Relaxed surfaces of WO6Mo (Pmn21)

Miller indices refer to the conventional cell with roughly a = 3.7 Å, b = 13.9 Å, c = 3.9 Å. A slab's termination, or an adsorbate's site, needn't be the most stable one. Unless it was free, the lattice is the bulk crystal's, which may come from another functional.

A (010) slab (4 Mo, 24 O and 4 W atoms), relaxed in r2SCAN+rVV10 with the first 18 atoms held:
32
Lattice="3.7026 0 0 0 3.8322 0 0 0 42.1763" pbc="T T F"
O 1.851 1.809 13.653
O 0 3.725 14.406
W 0 3.638 16.09
O 0 1.845 16.344
O 1.851 3.83 16.619
O 0 3.817 18.495
O 1.851 1.976 18.781
Mo 1.851 0.239 19.027
O 1.851 0.106 20.689
O 0 2.022 21.487
Mo 0 2.155 23.149
O 0 0.06 23.396
O 1.851 1.901 23.682
O 0 1.914 25.557
O 1.851 3.761 25.832
W 1.851 1.722 26.087
O 1.851 1.809 27.77
O 0 3.725 28.524
O 0 2.029 7.378
Mo 0 2.155 9.037
O 0 0.063 9.291
O 1.851 1.901 9.569
O 0 1.914 11.447
O 1.851 3.762 11.714
W 1.851 1.719 11.973
W 0 3.635 30.204
O 0 1.846 30.463
O 1.851 3.83 30.73
O 0 3.818 32.607
O 1.851 1.979 32.885
Mo 1.851 0.239 33.139
O 1.851 0.113 34.799
